Relaxed structures: Re(0001) on LiYF4(112) (scheelite structure)

The metal film is strained to fit the substrate, and the learned potential PET-MAD placed it. DFT then relaxed the substrate's upper half and the film's two nearest planes, with the rest of the film rigid.

The interface (48 F, 12 Li, 56 Re and 12 Y atoms), relaxed in r2SCAN+rVV10:
128
Lattice="-7.2613 0 0 0 -12.9246 0 0 0 27.9983" pbc="T T F"
F -1.198 -12.116 5.5
F -1.198 -5.653 5.5
F -3.721 -7.757 5.834
F -3.721 -1.295 5.834
F -5.635 -11.895 5.938
F -5.635 -5.433 5.938
F -7.106 -8.415 6.214
F -7.106 -1.952 6.214
Li -5.363 -7.232 6.499
Li -5.363 -0.77 6.499
Y -7.234 -10.68 6.705
Li -3.734 -10.655 6.659
F -2.033 -9.696 6.669
Y -1.832 -7.395 6.69
Y -7.234 -4.217 6.705
Li -3.734 -4.193 6.659
F -2.033 -3.234 6.669
Y -1.832 -0.933 6.69
F -5.236 -9.964 7.533
F -5.236 -3.502 7.533
F -3.098 -12.146 7.56
F -3.098 -5.683 7.56
F -0.351 -12.516 7.891
F -0.351 -6.054 7.891
F -5.026 -7.472 8.483
F -5.026 -1.01 8.483
F -0.229 -9.855 8.804
F -2.23 -7.755 8.842
F -0.229 -3.393 8.804
F -2.23 -1.293 8.842
F -3.422 -10.306 9.544
F -3.422 -3.844 9.544
Y -3.631 -12.582 9.683
Li 0 -12.582 9.683
Y -5.446 -9.351 9.684
Li -1.815 -9.351 9.684
Y -3.631 -6.119 9.683
Li 0 -6.119 9.683
Y -5.446 -2.888 9.684
Li -1.815 -2.888 9.684
F -5.654 -11.617 9.811
F -5.653 -5.165 9.815
F -6.892 -7.757 10.494
F -1.613 -5.613 10.519
F -6.835 -1.27 10.519
F -1.62 -12.147 10.6
F -4.089 -7.949 10.884
F -4.053 -1.527 10.89
F -1.41 -9.587 11.5
F -1.415 -3.045 11.511
F -5.861 -9.735 11.82
F -5.904 -3.356 11.788
F -3.895 -11.943 11.902
F -3.855 -5.393 11.873
F -7.078 -5.864 12.504
F -7.007 -12.355 12.648
Y -0.027 -8.14 12.638
Li -5.479 -4.952 12.629
Y -1.892 -11.398 12.746
Li -3.74 -8.158 12.747
Y -1.825 -4.928 12.685
Li -3.564 -1.824 12.73
Y -7.182 -1.657 12.666
Li -5.427 -11.239 12.806
F -2.054 -7.204 12.757
F -1.992 -0.763 12.914
F -3.386 -9.839 13.422
F -5.396 -7.594 13.543
F -3.096 -3.451 13.633
F -5.184 -1.602 13.611
F -0.307 -10.046 13.726
F -0.341 -3.488 13.763
Re -3.866 -9.383 15.94
Re -5.938 -7.487 15.907
Re -2.916 -3.786 15.898
Re -4.983 -1.913 15.926
Re -4.455 -12.108 15.986
Re -6.546 -10.269 15.969
Re -1.322 -8.4 16.021
Re -3.376 -6.569 15.978
Re -0.794 -5.686 15.987
Re -5.473 -4.736 16.023
Re -0.301 -2.939 15.962
Re -2.352 -0.998 15.959
Re -7.042 -0.077 15.985
Re -1.844 -11.197 16.055
Re -4.945 -10.566 18.034
Re -7.005 -8.719 18.035
Re -4.434 -7.82 18.024
Re -1.832 -6.878 18.048
Re -3.894 -5.029 18.04
Re -1.324 -4.106 18.034
Re -5.989 -3.176 18.046
Re -3.402 -2.275 18.012
Re -0.803 -1.356 18.032
Re -5.463 -0.436 18.038
Re -2.871 -12.434 18.058
Re -0.258 -11.498 18.076
Re -2.365 -9.646 18.083
Re -6.489 -5.975 18.06
Re -4.47 -12.096 20.319
Re -1.877 -11.172 20.319
Re -6.545 -10.249 20.319
Re -3.951 -9.326 20.319
Re -1.358 -8.403 20.319
Re -6.026 -7.48 20.319
Re -3.433 -6.556 20.319
Re -0.839 -5.633 20.319
Re -5.507 -4.71 20.319
Re -2.914 -3.787 20.319
Re -0.321 -2.864 20.319
Re -4.989 -1.941 20.319
Re -2.395 -1.017 20.319
Re -7.063 -0.094 20.319
Re -2.914 -12.403 22.544
Re -0.32 -11.48 22.544
Re -4.989 -10.557 22.544
Re -2.395 -9.634 22.544
Re -7.063 -8.71 22.544
Re -4.47 -7.787 22.544
Re -1.876 -6.864 22.544
Re -6.545 -5.941 22.544
Re -3.951 -5.018 22.544
Re -1.358 -4.095 22.544
Re -6.026 -3.171 22.544
Re -3.432 -2.248 22.544
Re -0.839 -1.325 22.544
Re -5.507 -0.402 22.544

The substrate's slab alone (48 F, 12 Li and 12 Y atoms), relaxed in r2SCAN+rVV10:
72
Lattice="-7.2613 0 0 0 -12.9246 0 0 0 27.9983" pbc="T T F"
F -1.198 -12.116 5.5
F -1.198 -5.653 5.5
F -3.721 -7.757 5.834
F -3.721 -1.295 5.834
F -5.635 -11.895 5.938
F -5.635 -5.433 5.938
F -7.106 -8.415 6.214
F -7.106 -1.952 6.214
Li -5.363 -7.232 6.499
Li -5.363 -0.77 6.499
Y -7.234 -10.68 6.705
Li -3.734 -10.655 6.659
F -2.033 -9.696 6.669
Y -1.832 -7.395 6.69
Y -7.234 -4.217 6.705
Li -3.734 -4.193 6.659
F -2.033 -3.234 6.669
Y -1.832 -0.933 6.69
F -5.236 -9.964 7.533
F -5.236 -3.502 7.533
F -3.098 -12.146 7.56
F -3.098 -5.683 7.56
F -0.351 -12.516 7.891
F -0.351 -6.054 7.891
F -5.026 -7.472 8.483
F -5.026 -1.01 8.483
F -0.229 -9.855 8.804
F -2.23 -7.755 8.842
F -0.229 -3.393 8.804
F -2.23 -1.293 8.842
F -3.422 -10.306 9.544
F -3.422 -3.844 9.544
Y -3.631 -12.582 9.683
Li 0 -12.582 9.683
Y -5.446 -9.351 9.684
Li -1.815 -9.351 9.684
Y -3.631 -6.119 9.683
Li 0 -6.119 9.683
Y -5.446 -2.888 9.684
Li -1.815 -2.888 9.684
F -5.654 -11.617 9.793
F -5.655 -5.155 9.796
F -6.846 -7.714 10.528
F -6.841 -1.249 10.526
F -1.589 -12.091 10.572
F -1.593 -5.627 10.567
F -4.046 -7.994 10.888
F -4.045 -1.535 10.885
F -1.46 -9.435 11.473
F -1.455 -2.963 11.468
F -3.854 -11.968 11.833
F -5.988 -9.799 11.803
F -3.862 -5.488 11.832
F -5.982 -3.334 11.805
F -7.055 -12.245 12.71
Li -5.357 -11.284 12.709
Y -1.851 -11.262 12.665
Y -7.257 -8.088 12.675
F -7.067 -5.788 12.708
Li -5.402 -4.857 12.687
Y -1.857 -4.788 12.66
Y -7.247 -1.619 12.674
Li -3.709 -8.219 12.856
Li -3.696 -1.748 12.862
F -1.997 -7.076 13.144
F -1.992 -0.61 13.149
F -3.445 -10.021 13.42
F -3.416 -3.545 13.436
F -5.364 -7.704 13.512
F -5.36 -1.247 13.531
F -0.618 -9.832 13.877
F -0.606 -3.365 13.865

The substrate's slab alone (48 F, 12 Li and 12 Y atoms), relaxed in r2SCAN+rVV10:
72
Lattice="-7.2613 0 0 0 -12.9246 0 0 0 27.9983" pbc="T T F"
F -1.198 -12.116 5.5
F -1.198 -5.653 5.5
F -3.721 -7.757 5.834
F -3.721 -1.295 5.834
F -5.635 -11.895 5.938
F -5.635 -5.433 5.938
F -7.106 -8.415 6.214
F -7.106 -1.952 6.214
Li -5.363 -7.232 6.499
Li -5.363 -0.77 6.499
Y -7.234 -10.68 6.705
Li -3.734 -10.655 6.659
F -2.033 -9.696 6.669
Y -1.832 -7.395 6.69
Y -7.234 -4.217 6.705
Li -3.734 -4.193 6.659
F -2.033 -3.234 6.669
Y -1.832 -0.933 6.69
F -5.236 -9.964 7.533
F -5.236 -3.502 7.533
F -3.098 -12.146 7.56
F -3.098 -5.683 7.56
F -0.351 -12.516 7.891
F -0.351 -6.054 7.891
F -5.026 -7.472 8.483
F -5.026 -1.01 8.483
F -0.229 -9.855 8.804
F -2.23 -7.755 8.842
F -0.229 -3.393 8.804
F -2.23 -1.293 8.842
F -3.422 -10.306 9.544
F -3.422 -3.844 9.544
Y -3.631 -12.582 9.683
Li 0 -12.582 9.683
Y -5.446 -9.351 9.684
Li -1.815 -9.351 9.684
Y -3.631 -6.119 9.683
Li 0 -6.119 9.683
Y -5.446 -2.888 9.684
Li -1.815 -2.888 9.684
F -5.655 -11.627 9.823
F -5.655 -5.164 9.823
F -6.85 -7.717 10.524
F -6.85 -1.254 10.524
F -1.588 -12.08 10.564
F -1.588 -5.618 10.564
F -4.053 -7.998 10.885
F -4.053 -1.536 10.885
F -1.47 -9.419 11.475
F -1.47 -2.957 11.475
F -3.844 -11.97 11.833
F -5.983 -9.789 11.805
F -3.844 -5.508 11.833
F -5.983 -3.327 11.805
F -7.048 -12.238 12.698
Li -5.346 -11.278 12.708
Y -1.847 -11.256 12.662
Y -7.251 -8.078 12.675
F -7.048 -5.776 12.698
Li -5.346 -4.816 12.708
Y -1.847 -4.794 12.662
Y -7.251 -1.615 12.675
Li -3.722 -8.241 12.865
Li -3.722 -1.779 12.865
F -1.977 -7.059 13.152
F -1.977 -0.597 13.152
F -3.449 -10.043 13.43
F -3.449 -3.58 13.43
F -5.363 -7.718 13.534
F -5.363 -1.256 13.534
F -0.623 -9.819 13.866
F -0.623 -3.357 13.866

The strained film alone (56 Re atoms), relaxed in r2SCAN+rVV10:
56
Lattice="-7.2613 0 0 0 -12.9246 0 0 0 27.9983" pbc="T T F"
Re -2.376 -12.735 16.004
Re -7.044 -11.812 16.004
Re -4.45 -10.888 16.004
Re -1.857 -9.965 16.004
Re -6.525 -9.042 16.004
Re -3.932 -8.119 16.004
Re -1.338 -7.196 16.004
Re -6.006 -6.273 16.004
Re -3.413 -5.349 16.004
Re -0.82 -4.426 16.004
Re -5.488 -3.503 16.004
Re -2.894 -2.58 16.004
Re -0.301 -1.656 16.004
Re -4.969 -0.733 16.004
Re -5.476 -12.124 18.076
Re -2.883 -11.201 18.076
Re -0.29 -10.278 18.076
Re -4.958 -9.354 18.076
Re -2.364 -8.431 18.076
Re -7.032 -7.508 18.076
Re -4.439 -6.585 18.076
Re -1.846 -5.662 18.076
Re -6.514 -4.739 18.076
Re -3.921 -3.815 18.076
Re -1.327 -2.892 18.076
Re -5.995 -1.969 18.076
Re -3.402 -1.046 18.076
Re -0.809 -0.123 18.076
Re -2.406 -12.72 20.348
Re -7.074 -11.797 20.348
Re -4.48 -10.873 20.348
Re -1.887 -9.95 20.348
Re -6.555 -9.027 20.348
Re -3.962 -8.104 20.348
Re -1.368 -7.181 20.348
Re -6.036 -6.258 20.348
Re -3.443 -5.334 20.348
Re -0.85 -4.411 20.348
Re -5.518 -3.488 20.348
Re -2.924 -2.565 20.348
Re -0.331 -1.642 20.348
Re -4.999 -0.718 20.348
Re -5.518 -12.104 22.573
Re -2.924 -11.181 22.573
Re -0.331 -10.258 22.573
Re -4.999 -9.335 22.573
Re -2.406 -8.412 22.573
Re -7.074 -7.489 22.573
Re -4.48 -6.565 22.573
Re -1.887 -5.642 22.573
Re -6.555 -4.719 22.573
Re -3.962 -3.796 22.573
Re -1.368 -2.873 22.573
Re -6.036 -1.949 22.573
Re -3.443 -1.026 22.573
Re -0.85 -0.103 22.573
